Relaxed structures from a DFT study of one He atom in phosphosilicate glass with one P to eight Si (modelled as Si32P4O74)

They can include metastable forms, forms that only their symmetry keeps from distorting, and reference structures, such as a clean host or a free molecule. Many lattices were held, and may come from another functional. Learned potentials proposed many of the starting structures, and made any amorphous part.

A cell of the film with one added He (1 He, 74 O, 4 P and 32 Si atoms), relaxed in r2SCAN+rVV10:
111
Lattice="12.0731 -0.0934 -0.0073 -0.094 11.4388 0.0469 -0.0072 0.0464 11.8446" pbc="T T T"
O 0.376 0.664 0.135
O 3.021 1.069 0.096
Si 4.089 5.951 0.175
O 5.564 1.667 0.293
O 1.314 3.095 0.342
Si 8.554 10.188 0.416
O 9.923 11.027 0.363
Si 7.135 1.416 0.462
O 7.594 4.831 0.463
O 7.321 11.237 0.556
Si 1.598 1.533 0.668
Si 1.434 4.635 0.747
O 4.027 9.884 0.742
O 9.977 2.744 0.809
P 6.949 6.093 0.784
O 2.994 5.028 0.91
O 5.42 6.007 1.131
O 8.593 9.239 1.731
O 7.625 2.176 1.82
O 7.588 6.803 2.04
O 6.04 8.836 2.052
Si 9.136 2.636 2.201
O 0.692 4.83 2.196
Si 4.65 9.615 2.186
O 1.589 1.286 2.256
O 0.724 7.397 2.371
Si 7.496 8.37 2.53
O 9.361 4.018 3.035
O 4.897 11.034 2.954
He 4.592 3.62 3.098
P 0.551 6.131 3.064
O 3.659 8.7 3.099
O 9.638 1.465 3.189
Si 1.114 0.378 3.48
O 1.796 10.421 3.595
O 11.532 11.332 3.576
O 11.215 5.849 3.723
O 7.699 8.536 4.126
Si 10.261 0.409 4.215
Si 10.292 4.591 4.223
O 1.612 5.862 4.203
Si 2.791 9.387 4.291
O 9.151 10.645 4.584
Si 5.041 11.147 4.566
O 1.521 1.312 4.731
O 11.316 3.469 4.806
O 4.8 1.252 4.951
O 6.532 10.757 5.006
Si 7.868 9.838 5.111
O 1.996 8.298 5.183
O 3.882 10.201 5.211
Si 2.352 6.729 5.365
O 3.984 6.654 5.352
O 9.369 5.09 5.461
O 10.606 1.099 5.647
Si 11.192 2.523 6.131
O 5.092 3.36 6.156
Si 1.686 1.422 6.303
P 4.674 1.875 6.382
O 6.075 5.697 6.615
Si 4.975 6.871 6.632
O 3.147 2.008 6.668
O 5.787 8.246 6.703
O 8.029 9.428 6.679
O 7.628 3.619 6.835
O 1.829 6.091 6.762
O 0.548 2.405 6.869
Si 9.059 4.364 6.883
O 1.46 11.327 6.924
Si 6.152 4.172 7.113
O 10.191 3.242 7.167
O 5.426 1.196 7.429
Si 6.853 8.958 7.706
O 4.029 6.838 7.953
O 9.055 5.42 8.095
O 3.479 10.542 8.072
Si 2.659 5.989 8.156
P 1.992 10.928 8.342
O 6.099 10.176 8.447
O 3.113 4.481 8.533
O 5.729 4.073 8.663
O 1.243 9.586 8.661
O 7.405 7.98 8.883
Si 4.702 10.468 9.18
O 1.908 0.54 9.3
O 11.371 5.628 9.309
O 1.807 6.599 9.36
Si 4.366 4.157 9.533
Si 9.782 5.429 9.541
O 4.829 0.29 10.107
O 4.294 9.18 10.091
Si 0.426 6.47 10.182
Si 0.601 9.426 10.191
O 4.053 2.793 10.273
O 9.589 4.024 10.291
O 9.208 6.724 10.334
O 11.499 10.426 10.255
O 10.509 1.52 10.41
Si 8.018 7.814 10.374
O 11.999 7.891 10.41
O 4.511 5.369 10.6
O 8.425 9.273 10.945
Si 4.342 1.451 11.103
O 7.998 2.052 11.064
Si 9.513 2.634 11.085
Si 11.14 0.219 11.153
O 1.866 9.521 11.197
Si 3.388 9.013 11.418
O 0.689 5.636 11.531
O 6.929 7.216 11.464
O 3.454 7.463 11.849

A cell of the film with one added He (1 He, 74 O, 4 P and 32 Si atoms), relaxed in r2SCAN+rVV10:
111
Lattice="12.0731 -0.0934 -0.0073 -0.094 11.4388 0.0469 -0.0072 0.0464 11.8446" pbc="T T T"
O 0.389 0.651 0.139
O 3.033 1.064 0.097
Si 4.097 5.942 0.176
O 5.576 1.665 0.283
O 1.322 3.087 0.343
Si 8.563 10.182 0.415
O 9.932 11.021 0.363
Si 7.147 1.411 0.457
O 7.607 4.825 0.461
O 7.33 11.231 0.551
Si 1.609 1.525 0.67
Si 1.444 4.626 0.749
O 4.033 9.877 0.743
O 9.99 2.733 0.815
P 6.959 6.086 0.783
O 3.004 5.018 0.914
O 5.431 5.997 1.129
O 8.599 9.233 1.731
O 7.634 2.169 1.816
O 7.597 6.796 2.038
O 6.046 8.826 2.05
Si 9.144 2.628 2.204
O 0.701 4.823 2.198
Si 4.658 9.607 2.186
O 1.602 1.28 2.258
O 0.728 7.39 2.372
Si 7.503 8.363 2.53
O 9.37 4.011 3.037
O 4.908 11.027 2.953
P 0.558 6.125 3.065
O 3.666 8.694 3.101
O 9.639 1.459 3.198
Si 1.123 0.374 3.482
O 1.804 10.418 3.601
O 11.54 11.331 3.573
O 11.224 5.84 3.728
O 7.704 8.531 4.125
Si 10.27 0.402 4.218
Si 10.301 4.582 4.226
O 1.622 5.858 4.204
Si 2.801 9.384 4.295
O 9.163 10.635 4.585
Si 5.052 11.143 4.565
O 1.526 1.309 4.734
O 11.325 3.459 4.809
O 4.809 1.248 4.947
O 6.544 10.756 5.005
Si 7.877 9.832 5.11
O 2.005 8.295 5.186
O 3.895 10.196 5.212
O 3.992 6.649 5.353
Si 2.36 6.725 5.366
O 9.379 5.082 5.465
O 10.617 1.088 5.651
Si 11.201 2.513 6.135
O 5.1 3.354 6.154
Si 1.695 1.415 6.306
P 4.684 1.869 6.379
O 6.084 5.692 6.617
Si 4.983 6.865 6.633
O 3.157 2 6.669
O 5.796 8.24 6.703
O 8.037 9.423 6.679
O 7.635 3.612 6.836
O 1.836 6.089 6.764
O 0.557 2.397 6.875
Si 9.068 4.355 6.887
O 1.471 11.318 6.923
Si 6.159 4.166 7.113
O 10.199 3.231 7.17
O 5.439 1.189 7.423
Si 6.863 8.951 7.705
O 4.038 6.834 7.955
He 8.371 0.841 8.1
O 9.063 5.408 8.1
O 3.486 10.528 8.074
Si 2.667 5.986 8.156
P 2 10.918 8.341
O 6.106 10.166 8.448
O 3.12 4.477 8.531
O 5.734 4.066 8.662
O 1.248 9.577 8.659
O 7.418 7.973 8.882
Si 4.71 10.456 9.181
O 1.917 0.529 9.299
O 11.383 5.623 9.307
O 1.818 6.596 9.363
Si 4.371 4.149 9.531
Si 9.794 5.422 9.544
O 4.836 0.28 10.105
O 4.306 9.168 10.094
Si 0.436 6.463 10.183
Si 0.609 9.418 10.191
O 4.056 2.784 10.266
O 9.609 4.019 10.299
O 9.219 6.717 10.335
O 11.508 10.418 10.256
O 10.526 1.515 10.413
Si 8.029 7.808 10.373
O -0.065 7.977 10.421
O 4.517 5.359 10.6
O 8.435 9.267 10.945
Si 4.35 1.444 11.099
O 8.014 2.046 11.062
Si 9.53 2.626 11.089
Si 11.152 0.211 11.155
O 1.877 9.513 11.194
Si 3.397 9.004 11.419
O 0.7 5.627 11.531
O 6.939 7.209 11.462
O 3.462 7.454 11.852

A cell of the film with one added He (1 He, 74 O, 4 P and 32 Si atoms), relaxed in r2SCAN+rVV10:
111
Lattice="12.0731 -0.0934 -0.0073 -0.094 11.4388 0.0469 -0.0072 0.0464 11.8446" pbc="T T T"
O 3.475 7.441 0.03
O 0.381 0.7 0.121
O 3.028 1.088 0.115
Si 4.105 5.977 0.197
O 5.573 1.684 0.306
O 1.33 3.122 0.365
Si 8.568 10.208 0.422
O 9.933 11.054 0.363
Si 7.145 1.43 0.466
O 7.61 4.851 0.482
O 7.329 11.251 0.554
Si 1.601 1.555 0.677
O 9.99 2.763 0.794
Si 1.451 4.658 0.78
P 6.966 6.116 0.797
O 4.019 9.91 0.77
O 3.012 5.051 0.933
O 5.439 6.033 1.15
O 8.614 9.268 1.744
O 7.647 2.184 1.822
O 7.608 6.832 2.046
O 6.06 8.868 2.042
Si 9.16 2.648 2.191
O 0.725 4.844 2.239
Si 4.669 9.64 2.202
O 1.574 1.294 2.262
O 0.76 7.412 2.407
Si 7.511 8.399 2.536
O 9.384 4.029 3.026
O 4.916 11.062 2.966
P 0.571 6.148 3.1
O 3.702 8.715 3.134
O 9.677 1.477 3.172
Si 1.122 0.375 3.485
O 1.816 10.424 3.58
O 11.544 11.318 3.597
He 6.41 4.489 3.713
O 11.222 5.87 3.734
O 7.696 8.565 4.134
Si 10.274 0.421 4.214
Si 10.303 4.604 4.222
O 1.61 5.881 4.259
Si 2.812 9.41 4.306
O 9.149 10.671 4.585
Si 5.05 11.185 4.578
O 1.537 1.304 4.738
O 11.331 3.487 4.808
O 4.82 1.295 4.955
O 6.536 10.787 5.025
Si 7.87 9.865 5.121
O 2.018 8.328 5.206
O 3.883 10.251 5.224
O 3.99 6.665 5.394
Si 2.358 6.758 5.407
O 9.368 5.096 5.454
O 10.612 1.118 5.644
Si 11.203 2.539 6.131
O 5.099 3.387 6.191
Si 1.697 1.427 6.309
P 4.684 1.9 6.394
O 3.154 2.023 6.674
O 6.081 5.723 6.671
Si 4.982 6.897 6.67
O 5.796 8.273 6.718
O 8.036 9.456 6.689
O 1.831 6.144 6.813
O 0.558 2.414 6.868
O 7.639 3.645 6.862
Si 9.074 4.384 6.886
O 1.472 11.335 6.94
O 10.204 3.259 7.167
Si 6.163 4.192 7.151
O 5.432 1.205 7.434
Si 6.866 8.983 7.72
O 4.038 6.887 7.994
O 9.094 5.453 8.086
O 3.491 10.549 8.089
Si 2.675 6.027 8.197
P 2.005 10.936 8.356
O 3.142 4.516 8.546
O 6.111 10.195 8.47
O 5.749 4.075 8.701
O 1.256 9.594 8.676
O 7.422 8 8.891
Si 4.713 10.489 9.2
O 1.919 0.547 9.315
O 11.395 5.635 9.341
O 1.83 6.612 9.419
Si 9.8 5.447 9.543
Si 4.38 4.178 9.559
O 4.834 0.319 10.116
O 4.308 9.207 10.121
Si 0.437 6.487 10.222
Si 0.608 9.441 10.205
O 4.047 2.82 10.3
O 9.583 4.037 10.275
O 9.222 6.738 10.337
O 11.507 10.442 10.259
O 10.507 1.534 10.394
Si 8.034 7.83 10.381
O -0.07 8.002 10.438
O 4.528 5.392 10.623
O 8.445 9.286 10.957
Si 11.145 0.242 11.146
Si 4.346 1.473 11.121
O 7.999 2.068 11.063
Si 9.515 2.648 11.073
O 1.871 9.537 11.214
Si 3.394 9.037 11.442
O 6.944 7.231 11.469
O 0.69 5.665 11.58

A cell of the film with one added He (1 He, 74 O, 4 P and 32 Si atoms), relaxed in r2SCAN+rVV10:
111
Lattice="12.0731 -0.0934 -0.0073 -0.094 11.4388 0.0469 -0.0072 0.0464 11.8446" pbc="T T T"
O 0.347 0.653 0.126
O 2.993 1.058 0.083
Si 4.061 5.939 0.163
O 5.535 1.663 0.275
O 1.287 3.084 0.332
O 9.892 11.02 0.349
Si 7.106 1.408 0.445
O 7.569 4.823 0.447
Si 8.523 10.181 0.4
O 7.289 11.229 0.539
Si 1.57 1.522 0.656
Si 1.407 4.624 0.735
O 3.999 9.872 0.728
O 9.95 2.736 0.797
P 6.922 6.085 0.769
O 2.968 5.016 0.902
O 5.394 5.996 1.117
O 8.561 9.232 1.716
O 7.596 2.167 1.804
O 7.562 6.794 2.024
O 6.009 8.823 2.043
O 1.564 1.274 2.244
Si 9.107 2.626 2.188
O 0.663 4.822 2.183
Si 4.62 9.604 2.173
O 0.693 7.39 2.358
Si 7.467 8.361 2.517
O 4.867 11.024 2.94
O 9.33 4.008 3.024
P 0.52 6.123 3.05
O 3.627 8.69 3.087
O 9.606 1.455 3.176
Si 1.086 0.37 3.469
O 1.766 10.413 3.589
O 11.503 11.326 3.563
O 11.184 5.84 3.709
O 7.672 8.528 4.112
Si 10.233 0.401 4.202
Si 10.261 4.583 4.21
O 1.581 5.854 4.19
Si 2.762 9.378 4.281
O 9.125 10.636 4.572
Si 5.012 11.137 4.552
O 1.492 1.306 4.72
O 11.287 3.461 4.793
O 4.77 1.242 4.937
O 6.505 10.75 4.989
Si 7.84 9.829 5.096
O 1.967 8.29 5.173
O 3.857 10.189 5.198
O 3.954 6.644 5.338
O 9.339 5.082 5.449
Si 2.321 6.72 5.352
O 10.577 1.092 5.634
Si 11.163 2.516 6.119
O 5.065 3.349 6.14
Si 1.657 1.415 6.292
P 4.645 1.866 6.367
O 6.045 5.688 6.602
Si 4.945 6.861 6.617
O 3.118 2 6.655
O 1.799 6.081 6.749
O 5.759 8.236 6.688
O 7.998 9.42 6.665
O 7.6 3.61 6.824
He 10.898 7.699 6.756
O 0.52 2.398 6.857
Si 9.031 4.357 6.872
O 1.432 11.318 6.912
Si 6.123 4.162 7.1
O 10.164 3.235 7.155
O 5.397 1.186 7.414
Si 6.824 8.948 7.691
O 4 6.829 7.939
O 9.026 5.412 8.083
Si 2.63 5.981 8.142
O 3.449 10.531 8.06
P 1.963 10.919 8.329
O 6.068 10.165 8.432
O 3.083 4.473 8.519
O 5.697 4.062 8.648
O 1.212 9.577 8.648
O 7.377 7.97 8.868
Si 4.673 10.456 9.167
O 1.878 0.53 9.289
O 11.344 5.619 9.296
O 1.779 6.593 9.347
Si 4.334 4.146 9.519
Si 9.755 5.421 9.529
O 4.801 0.278 10.094
O 4.266 9.167 10.078
Si 0.399 6.461 10.169
Si 0.572 9.416 10.179
O 11.471 10.417 10.244
O 4.018 2.78 10.255
O 9.564 4.016 10.279
O 9.181 6.716 10.32
O 10.484 1.513 10.398
Si 7.99 7.806 10.359
O 11.971 7.882 10.399
O 4.481 5.355 10.588
O 8.396 9.265 10.93
O 7.972 2.044 11.049
Si 11.111 0.21 11.141
Si 4.312 1.441 11.088
Si 9.487 2.626 11.073
O 1.839 9.51 11.183
O 6.901 7.208 11.449
Si 3.36 9.001 11.405
O 0.666 5.625 11.517
O 3.426 7.451 11.836

A cell of the film with one added He (1 He, 74 O, 4 P and 32 Si atoms), relaxed in r2SCAN+rVV10:
111
Lattice="11.4814 -0.0971 -0.2241 -0.0976 11.6864 0.1578 -0.2229 0.1594 11.5289" pbc="T T T"
O 10.405 3.469 -0.13
Si 5.223 1.026 -0.03
O 9.052 8.356 0.019
Si 3.527 8.195 0.222
O 7.815 3.571 0.319
Si 11.265 2.223 0.389
O 10.253 0.947 0.543
Si 9.211 4.384 0.469
O 8.341 10.87 0.88
O 2.181 0.163 1.057
P 5.903 7.105 1.098
O 3.099 9.441 1.12
O 1.529 4.879 1.217
O 4.333 7.126 1.183
O 6.511 8.43 1.181
O 0.376 8.272 1.362
O 5.504 1.034 1.566
O 10.621 10.434 1.603
P 9.53 11.544 1.666
O 9.511 4.783 1.989
O 0.419 2.721 2.075
Si 2.607 10.605 2.107
O 6.393 6.174 2.236
P 1.463 3.894 2.282
O 2.787 3.087 2.534
Si 0.034 9.356 2.497
O 9.257 0.37 2.816
O 5.273 3.944 2.87
Si 5.091 0.441 3.018
O 1.396 10.053 3.017
O 3.809 11.044 3.061
Si 6.217 5.112 3.465
O 10.725 8.559 3.454
Si 4.044 3.158 3.572
Si 9.238 4.841 3.575
O 1.056 4.482 3.678
O 4.529 1.67 3.925
O 7.674 4.574 3.855
O 6.21 11.383 3.907
O 9.636 6.29 4.149
O 10.142 3.706 4.284
Si 10.612 7.473 4.633
O 5.513 5.726 4.794
Si 0.231 3.729 4.876
O 3.577 4.001 4.864
O 0.783 2.211 4.972
O 3.095 6.675 5.134
O 8.019 9.874 5.176
O 0.55 6.967 5.294
Si 7.013 11.137 5.264
Si 4.067 5.431 5.489
O 7.78 0.835 5.569
O 10.009 8.253 5.899
O 1.926 9.028 5.898
O 10.342 0.922 5.986
Si 1.935 7.411 6.002
Si 0.448 1.284 6.271
O 0.472 4.435 6.311
O 1.155 11.589 6.291
Si 8.647 8.962 6.362
O 6.018 10.758 6.513
Si 8.908 1.374 6.569
O 3.61 10.908 6.674
O 8.747 2.963 6.775
O 7.621 7.78 6.792
Si 2.069 10.36 6.777
O 4.012 5.192 7.09
O 4.683 8.642 7.113
P 4.829 10.089 7.232
O 2.078 6.904 7.549
He 4.816 1.998 7.572
O 0.81 2.193 7.592
O 9.019 9.9 7.609
O 8.437 5.376 7.682
Si 0.554 3.798 7.82
O 8.804 0.708 8.054
Si 8.989 3.908 8.07
Si 7.719 6.78 8.054
Si 2.914 5.668 8.212
O 1.751 9.987 8.317
O 10.605 3.941 8.352
O 1.815 4.504 8.56
Si 9.488 11.043 8.631
O 11.09 11.287 8.574
O 6.262 6.53 8.684
O 4.968 10.617 8.697
O 8.641 7.544 9.137
O 8.128 3.31 9.319
O 3.814 6.01 9.531
Si 0.93 10.749 9.478
Si 5.397 5.849 9.85
O 1.989 0.208 9.919
O 5.757 4.285 9.964
O 9.185 10.65 10.142
Si 5.21 10.129 10.232
Si 6.937 3.285 10.425
O 10.903 7.249 10.402
O 6.774 9.817 10.37
O 4.271 8.85 10.549
Si 9.299 7.299 10.576
O 6.214 1.86 10.671
O 0.515 9.742 10.655
O 8.815 5.873 11.119
Si 2.093 1.169 11.209
O 3.553 1.888 11.191
O 0.806 2.164 11.163
O 1.997 7.64 11.156
Si 8.162 9.945 11.166
O 4.778 11.332 11.198
O 5.904 6.494 11.282
Si 0.524 8.271 11.33

A cell of the film with one added He (1 He, 74 O, 4 P and 32 Si atoms), relaxed in r2SCAN+rVV10:
111
Lattice="11.4814 -0.0971 -0.2241 -0.0976 11.6864 0.1578 -0.2229 0.1594 11.5289" pbc="T T T"
O 10.408 3.477 -0.141
Si 5.228 1.031 -0.035
O 9.058 8.362 0.007
Si 3.531 8.207 0.225
O 7.818 3.574 0.308
Si 11.269 2.23 0.377
O 10.256 0.954 0.531
Si 9.212 4.388 0.459
O 8.343 10.878 0.867
O 2.175 0.174 1.05
P 5.907 7.115 1.098
O 3.1 9.457 1.116
O 1.543 4.882 1.208
O 4.338 7.146 1.192
O 6.522 8.437 1.167
O 0.377 8.284 1.36
O 5.51 1.043 1.561
O 10.619 10.444 1.601
P 9.528 11.555 1.656
O 9.513 4.783 1.98
O 0.425 2.727 2.063
Si 2.605 10.62 2.102
O 6.399 6.193 2.243
P 1.471 3.898 2.273
O 2.792 3.087 2.531
Si 0.034 9.367 2.495
O 9.25 0.386 2.802
O 5.275 3.961 2.863
Si 5.096 0.451 3.013
O 1.395 10.066 3.014
O 3.805 11.064 3.056
Si 6.222 5.123 3.464
O 10.727 8.57 3.453
Si 4.05 3.168 3.566
Si 9.243 4.845 3.567
O 1.06 4.487 3.667
O 4.543 1.683 3.922
O 7.679 4.582 3.85
O 6.208 11.383 3.902
O 9.644 6.295 4.135
O 10.147 3.711 4.276
Si 10.616 7.479 4.627
O 5.521 5.731 4.797
Si 0.236 3.735 4.867
O 3.58 4.011 4.858
O 0.788 2.218 4.965
O 3.101 6.683 5.131
O 8.019 9.876 5.169
O 0.555 6.976 5.288
Si 7.015 11.14 5.258
Si 4.071 5.439 5.487
O 7.785 0.838 5.558
O 10.007 8.25 5.894
O 1.932 9.035 5.891
O 10.346 0.927 5.975
Si 1.94 7.419 5.997
Si 0.451 1.291 6.263
O 0.478 4.443 6.302
O 1.159 11.597 6.286
Si 8.647 8.964 6.357
O 6.023 10.765 6.513
Si 8.911 1.379 6.558
O 3.614 10.918 6.669
O 8.748 2.967 6.764
O 7.618 7.787 6.79
Si 2.074 10.368 6.771
O 4.014 5.198 7.087
O 4.685 8.65 7.109
P 4.832 10.098 7.229
He 5.458 2.123 7.446
O 2.081 6.911 7.544
O 0.808 2.201 7.585
O 9.024 9.905 7.601
O 8.426 5.378 7.673
Si 0.554 3.807 7.811
O 8.807 0.713 8.042
Si 8.987 3.913 8.059
Si 7.72 6.786 8.051
Si 2.916 5.674 8.208
O 10.603 3.952 8.338
O 1.755 9.992 8.31
O 1.814 4.511 8.553
Si 9.492 11.049 8.621
O 11.094 11.292 8.566
O 6.265 6.546 8.692
O 4.966 10.625 8.695
O 8.656 7.544 9.126
O 8.13 3.311 9.309
O 3.815 6.014 9.528
Si 0.933 10.753 9.471
Si 5.397 5.854 9.85
O 1.993 0.211 9.913
O 5.761 4.29 9.953
O 9.189 10.658 10.133
Si 5.214 10.134 10.228
Si 6.939 3.289 10.415
O 10.91 7.249 10.404
O 6.779 9.822 10.356
O 4.275 8.856 10.548
Si 9.306 7.303 10.569
O 0.517 9.744 10.647
O 6.215 1.864 10.662
O 0.809 2.173 11.149
O 8.814 5.88 11.113
Si 2.095 1.176 11.2
O 3.556 1.89 11.185
O 2.003 7.647 11.16
Si 8.165 9.951 11.155
O 4.786 11.335 11.197
O 5.897 6.488 11.289
Si 0.528 8.277 11.329

A cell of the film with one added He (1 He, 74 O, 4 P and 32 Si atoms), relaxed in r2SCAN+rVV10:
111
Lattice="11.4814 -0.0971 -0.2241 -0.0976 11.6864 0.1578 -0.2229 0.1594 11.5289" pbc="T T T"
O 10.406 3.469 -0.132
Si 5.225 1.029 -0.029
O 9.054 8.354 0.015
Si 3.53 8.203 0.225
O 7.816 3.572 0.317
Si 11.266 2.222 0.384
O 10.253 0.945 0.536
Si 9.212 4.384 0.467
O 8.342 10.869 0.878
O 2.177 0.167 1.053
P 5.907 7.11 1.099
O 3.101 9.448 1.123
O 1.539 4.871 1.216
O 4.339 7.139 1.188
O 6.522 8.431 1.174
O 0.379 8.272 1.365
O 5.506 1.042 1.567
O 10.622 10.434 1.599
P 9.531 11.544 1.662
O 9.512 4.783 1.987
O 0.421 2.714 2.071
Si 2.605 10.613 2.106
O 6.394 6.183 2.242
P 1.466 3.886 2.281
O 2.786 3.075 2.539
Si 0.035 9.357 2.498
O 9.26 0.372 2.811
O 5.27 3.952 2.867
Si 5.094 0.447 3.019
O 1.395 10.058 3.017
O 3.804 11.058 3.061
Si 6.217 5.115 3.465
O 10.725 8.562 3.455
Si 4.046 3.16 3.573
Si 9.239 4.841 3.573
O 1.055 4.477 3.674
O 4.54 1.676 3.931
O 7.674 4.575 3.852
O 6.21 11.383 3.905
He 5.178 8.574 4.043
O 9.638 6.29 4.145
O 10.141 3.706 4.282
Si 10.613 7.474 4.632
O 5.516 5.723 4.799
Si 0.23 3.727 4.875
O 3.575 4.002 4.864
O 0.78 2.209 4.972
O 3.097 6.675 5.135
O 8.019 9.872 5.172
O 0.551 6.969 5.292
Si 7.012 11.134 5.263
Si 4.067 5.43 5.491
O 7.779 0.832 5.572
O 10.008 8.251 5.898
O 1.93 9.027 5.897
O 10.341 0.917 5.986
Si 1.936 7.411 6.002
Si 0.446 1.282 6.272
O 0.473 4.435 6.309
O 1.155 11.588 6.293
Si 8.646 8.961 6.361
O 6.017 10.749 6.51
Si 8.908 1.372 6.57
O 3.61 10.91 6.676
O 8.748 2.961 6.773
O 7.619 7.781 6.792
Si 2.07 10.36 6.778
O 4.012 5.191 7.091
O 4.677 8.643 7.133
P 4.828 10.091 7.238
O 2.077 6.903 7.549
O 0.806 2.194 7.592
O 9.018 9.902 7.606
O 8.432 5.375 7.677
Si 0.553 3.799 7.818
O 8.806 0.709 8.056
Si 8.988 3.908 8.067
Si 7.72 6.78 8.053
Si 2.914 5.667 8.213
O 10.603 3.944 8.349
O 1.751 9.984 8.317
O 1.813 4.504 8.559
Si 9.489 11.042 8.63
O 11.091 11.284 8.574
O 6.264 6.534 8.689
O 4.97 10.631 8.7
O 8.65 7.541 9.132
O 8.128 3.311 9.317
O 3.814 6.01 9.531
Si 0.931 10.748 9.478
O 1.992 0.208 9.916
Si 5.397 5.85 9.851
O 5.758 4.286 9.962
O 9.187 10.647 10.141
Si 5.212 10.134 10.233
Si 6.938 3.287 10.424
O 10.908 7.249 10.403
O 6.776 9.818 10.365
O 4.272 8.856 10.549
Si 9.304 7.298 10.573
O 6.214 1.861 10.67
O 0.518 9.743 10.658
O 8.818 5.873 11.116
Si 2.094 1.171 11.204
O 3.554 1.888 11.189
O 0.807 2.166 11.156
O 2.002 7.643 11.16
Si 8.162 9.943 11.165
O 4.782 11.333 11.205
O 5.902 6.491 11.287
Si 0.528 8.272 11.332

A cell of the film with one added He (1 He, 74 O, 4 P and 32 Si atoms), relaxed in r2SCAN+rVV10:
111
Lattice="11.4814 -0.0971 -0.2241 -0.0976 11.6864 0.1578 -0.2229 0.1594 11.5289" pbc="T T T"
O 10.388 3.457 -0.108
Si 5.206 1.027 -0.045
O 9.074 8.348 0.006
Si 3.537 8.195 0.201
O 7.795 3.575 0.312
Si 11.254 2.22 0.421
Si 9.192 4.383 0.472
O 10.238 0.953 0.606
O 8.367 10.841 0.912
O 2.194 0.169 1.081
P 5.906 7.102 1.098
O 3.098 9.449 1.083
O 1.502 4.903 1.221
O 4.337 7.138 1.179
O 6.528 8.42 1.178
O 0.41 8.222 1.359
O 10.684 10.4 1.52
O 5.479 1.034 1.551
P 9.578 11.486 1.69
O 9.478 4.79 1.992
O 0.423 2.736 2.094
Si 2.622 10.592 2.102
O 6.383 6.171 2.241
P 1.459 3.919 2.287
O 2.794 3.127 2.522
Si 0.062 9.325 2.473
He 7.593 2.194 2.834
O 9.361 0.221 2.886
O 5.292 3.937 2.894
Si 5.085 0.439 3.006
O 1.419 10.019 3.01
O 3.829 11.011 3.058
O 10.724 8.568 3.433
Si 6.215 5.124 3.482
Si 4.043 3.163 3.573
Si 9.236 4.861 3.583
O 1.06 4.502 3.687
O 4.499 1.661 3.909
O 7.676 4.615 3.894
O 6.225 11.41 3.888
O 9.647 6.308 4.147
O 10.143 3.72 4.279
Si 10.616 7.497 4.627
O 5.502 5.74 4.802
Si 0.23 3.745 4.881
O 3.576 4.001 4.869
O 0.785 2.229 4.979
O 3.087 6.679 5.137
O 8.008 9.875 5.171
Si 7.019 11.15 5.249
O 0.551 6.991 5.295
Si 4.057 5.435 5.493
O 7.794 0.844 5.557
O 10.014 8.283 5.889
O 1.936 9.043 5.9
O 10.35 0.925 5.99
Si 1.937 7.427 6.005
Si 0.453 1.297 6.276
O 0.463 4.451 6.318
O 1.164 11.605 6.298
Si 8.642 8.969 6.358
O 6.013 10.786 6.493
Si 8.915 1.377 6.566
O 3.612 10.925 6.688
O 8.755 2.966 6.772
O 7.629 7.774 6.782
Si 2.074 10.373 6.785
O 4.003 5.196 7.094
O 4.695 8.656 7.087
P 4.839 10.102 7.22
O 0.808 2.208 7.599
O 2.078 6.919 7.553
O 8.995 9.902 7.616
O 8.421 5.37 7.68
Si 0.547 3.812 7.826
Si 7.72 6.782 8.049
O 8.803 0.712 8.05
Si 8.985 3.908 8.071
Si 2.909 5.679 8.217
O 1.753 9.989 8.322
O 10.599 3.952 8.359
O 1.806 4.521 8.567
Si 9.478 11.044 8.633
O 11.082 11.272 8.57
O 6.263 6.552 8.688
O 4.998 10.616 8.689
O 8.657 7.538 9.126
O 8.126 3.302 9.318
O 3.814 6.02 9.531
Si 0.916 10.733 9.483
Si 5.398 5.856 9.845
O 1.964 0.192 9.942
O 5.757 4.291 9.94
Si 5.224 10.13 10.225
O 9.182 10.669 10.15
Si 6.928 3.287 10.415
O 10.913 7.213 10.398
O 6.785 9.822 10.385
O 4.291 8.845 10.534
Si 9.31 7.286 10.566
O 0.498 9.712 10.646
O 6.197 1.865 10.66
O 8.809 5.866 11.11
O 2.015 7.63 11.127
Si 2.078 1.163 11.222
O 3.535 1.886 11.175
O 0.787 2.151 11.187
Si 8.176 9.94 11.176
O 4.772 11.333 11.182
O 5.902 6.482 11.287
Si 0.535 8.239 11.318
